Relaxed surfaces of BaCu9Ge4 (I4/mcm)

Miller indices refer to the conventional cell with roughly a = 8.3 Å, c = 11.9 Å. A slab's termination, or an adsorbate's site, needn't be the most stable one. Unless it was free, the lattice is the bulk crystal's, which may come from another functional.

A (001) slab with H added as an adsorbate (Ba4Cu36Ge16H), relaxed in r2SCAN with the first 37 atoms held:
57
Lattice="8.2895 0 0 0 8.2895 0 0 0 27.7555" pbc="T T F"
Ba 0 0 6.678
Cu 5.087 0.89 7.668
Cu 0.89 3.203 7.668
Cu 7.4 5.087 7.668
Cu 3.203 7.4 7.668
Ge 2.694 1.56 8.064
Ge 6.729 2.694 8.064
Ge 1.56 5.595 8.064
Ge 5.595 6.729 8.064
Cu 4.642 2.456 9.629
Cu 2.456 3.647 9.629
Cu 5.833 4.642 9.629
Cu 3.647 5.833 9.629
Cu 4.145 0 9.72
Cu 6.608 0.496 9.661
Cu 0.496 1.681 9.661
Cu 0 4.145 9.72
Cu 7.793 6.608 9.661
Cu 1.681 7.793 9.661
Ge 2.653 1.5 11.014
Ge 6.789 2.653 11.014
Ge 1.5 5.637 11.014
Ge 5.637 6.789 11.014
Cu 5.116 0.965 11.79
Cu 0.965 3.173 11.79
Cu 7.324 5.116 11.79
Cu 3.173 7.324 11.79
Ba 0 0 12.625
Ba 4.145 4.145 12.631
Cu 3.18 0.971 13.465
Cu 7.318 3.18 13.465
Cu 0.971 5.11 13.465
Cu 5.11 7.318 13.465
Ge 5.645 1.492 14.241
Ge 1.492 2.645 14.241
Ge 6.798 5.645 14.241
Ge 2.645 6.798 14.241
Cu 4.145 0 15.542
Cu 0 4.145 15.542
H 0 0 15.618
Cu 1.709 0.489 15.633
Cu 7.8 1.709 15.634
Cu 3.625 2.459 15.606
Cu 5.83 3.625 15.606
Cu 2.459 4.664 15.606
Cu 4.664 5.83 15.606
Cu 0.489 6.581 15.634
Cu 6.581 7.8 15.634
Ge 5.661 1.475 17.208
Ge 1.475 2.628 17.208
Ge 6.815 5.662 17.209
Ge 2.628 6.814 17.208
Cu 3.231 0.93 17.597
Cu 7.36 3.231 17.597
Cu 0.93 5.058 17.597
Cu 5.059 7.36 17.597
Ba 4.145 4.145 18.607

A (001) slab with H added as an adsorbate (Ba4Cu36Ge16H), relaxed in r2SCAN with the first 37 atoms held:
57
Lattice="8.2895 0 0 0 8.2895 0 0 0 27.7555" pbc="T T F"
Ba 0 0 6.678
Cu 5.087 0.89 7.668
Cu 0.89 3.203 7.668
Cu 7.4 5.087 7.668
Cu 3.203 7.4 7.668
Ge 2.694 1.56 8.064
Ge 6.729 2.694 8.064
Ge 1.56 5.595 8.064
Ge 5.595 6.729 8.064
Cu 4.642 2.456 9.629
Cu 2.456 3.647 9.629
Cu 5.833 4.642 9.629
Cu 3.647 5.833 9.629
Cu 4.145 0 9.72
Cu 6.608 0.496 9.661
Cu 0.496 1.681 9.661
Cu 0 4.145 9.72
Cu 7.793 6.608 9.661
Cu 1.681 7.793 9.661
Ge 2.653 1.5 11.014
Ge 6.789 2.653 11.014
Ge 1.5 5.637 11.014
Ge 5.637 6.789 11.014
Cu 5.116 0.965 11.79
Cu 0.965 3.173 11.79
Cu 7.324 5.116 11.79
Cu 3.173 7.324 11.79
Ba 0 0 12.625
Ba 4.145 4.145 12.631
Cu 3.18 0.971 13.465
Cu 7.318 3.18 13.465
Cu 0.971 5.11 13.465
Cu 5.11 7.318 13.465
Ge 5.645 1.492 14.241
Ge 1.492 2.645 14.241
Ge 6.798 5.645 14.241
Ge 2.645 6.798 14.241
Cu 4.136 8.28 15.529
Cu 1.696 0.514 15.636
Cu 3.655 2.466 15.577
Cu 5.858 3.642 15.649
Cu 8.279 4.127 15.612
Cu 2.472 4.634 15.592
Cu 4.643 5.824 15.587
Cu 0.515 6.608 15.612
Cu 6.606 7.807 15.579
Cu 7.796 1.72 15.713
Ge 5.715 1.453 17.135
Ge 6.871 5.757 17.123
Ge 1.479 2.598 17.207
Ge 2.637 6.85 17.207
Cu 3.285 0.961 17.588
Cu 1.001 5.079 17.586
Cu 5.064 7.359 17.574
Cu 7.362 3.295 17.79
Ba 4.295 4.12 18.663
H 6.798 3.356 19.238

A (001) slab with OH added as an adsorbate (Ba4Cu36Ge16HO), relaxed in r2SCAN with the first 37 atoms held:
58
Lattice="8.2895 0 0 0 8.2895 0 0 0 27.7555" pbc="T T F"
Ba 0 0 6.678
Cu 5.087 0.89 7.668
Cu 0.89 3.203 7.668
Cu 7.4 5.087 7.668
Cu 3.203 7.4 7.668
Ge 2.694 1.56 8.064
Ge 6.729 2.694 8.064
Ge 1.56 5.595 8.064
Ge 5.595 6.729 8.064
Cu 4.642 2.456 9.629
Cu 2.456 3.647 9.629
Cu 5.833 4.642 9.629
Cu 3.647 5.833 9.629
Cu 4.145 0 9.72
Cu 6.608 0.496 9.661
Cu 0.496 1.681 9.661
Cu 0 4.145 9.72
Cu 7.793 6.608 9.661
Cu 1.681 7.793 9.661
Ge 2.653 1.5 11.014
Ge 6.789 2.653 11.014
Ge 1.5 5.637 11.014
Ge 5.637 6.789 11.014
Cu 5.116 0.965 11.79
Cu 0.965 3.173 11.79
Cu 7.324 5.116 11.79
Cu 3.173 7.324 11.79
Ba 0 0 12.625
Ba 4.145 4.145 12.631
Cu 3.18 0.971 13.465
Cu 7.318 3.18 13.465
Cu 0.971 5.11 13.465
Cu 5.11 7.318 13.465
Ge 5.645 1.492 14.241
Ge 1.492 2.645 14.241
Ge 6.798 5.645 14.241
Ge 2.645 6.798 14.241
Cu 8.278 4.158 15.528
Cu 4.132 0.007 15.61
Cu 7.804 1.683 15.569
Cu 5.822 3.642 15.596
Cu 2.468 4.632 15.585
Cu 4.635 5.818 15.595
Cu 0.52 6.594 15.641
Cu 6.615 7.771 15.6
Cu 1.721 0.486 15.713
Cu 3.645 2.427 15.66
Ge 5.784 1.406 17.122
Ge 1.445 2.592 17.09
Ge 6.842 5.644 17.202
Ge 2.618 6.782 17.217
Cu 7.359 3.225 17.575
Cu 0.954 5.011 17.592
Cu 5.096 7.287 17.583
Cu 3.297 0.889 17.771
Ba 4.116 3.939 18.78
O 3.368 1.713 19.574
H 2.66 1.334 20.099

A (001) slab with OH added as an adsorbate (Ba4Cu36Ge16HO), relaxed in r2SCAN with the first 37 atoms held:
58
Lattice="8.2895 0 0 0 8.2895 0 0 0 27.7555" pbc="T T F"
Ba 0 0 6.678
Cu 5.087 0.89 7.668
Cu 0.89 3.203 7.668
Cu 7.4 5.087 7.668
Cu 3.203 7.4 7.668
Ge 2.694 1.56 8.064
Ge 6.729 2.694 8.064
Ge 1.56 5.595 8.064
Ge 5.595 6.729 8.064
Cu 4.642 2.456 9.629
Cu 2.456 3.647 9.629
Cu 5.833 4.642 9.629
Cu 3.647 5.833 9.629
Cu 4.145 0 9.72
Cu 6.608 0.496 9.661
Cu 0.496 1.681 9.661
Cu 0 4.145 9.72
Cu 7.793 6.608 9.661
Cu 1.681 7.793 9.661
Ge 2.653 1.5 11.014
Ge 6.789 2.653 11.014
Ge 1.5 5.637 11.014
Ge 5.637 6.789 11.014
Cu 5.116 0.965 11.79
Cu 0.965 3.173 11.79
Cu 7.324 5.116 11.79
Cu 3.173 7.324 11.79
Ba 0 0 12.625
Ba 4.145 4.145 12.631
Cu 3.18 0.971 13.465
Cu 7.318 3.18 13.465
Cu 0.971 5.11 13.465
Cu 5.11 7.318 13.465
Ge 5.645 1.492 14.241
Ge 1.492 2.645 14.241
Ge 6.798 5.645 14.241
Ge 2.645 6.798 14.241
Cu 4.145 0 15.533
Cu 0.001 4.145 15.533
Cu 1.687 0.496 15.623
Cu 7.794 1.688 15.623
Cu 3.644 2.461 15.606
Cu 5.83 3.645 15.607
Cu 2.46 4.645 15.608
Cu 4.645 5.83 15.61
Cu 0.495 6.602 15.622
Cu 6.602 7.795 15.623
Ge 5.685 1.487 17.188
Ge 1.485 2.605 17.189
Ge 6.806 5.687 17.187
Ge 2.602 6.809 17.187
Cu 3.244 0.929 17.58
Cu 7.363 3.246 17.581
Cu 0.927 5.046 17.581
Cu 5.045 7.366 17.582
Ba 4.145 4.17 19.168
O 4.158 4.6 21.343
H 4.163 4.789 22.282
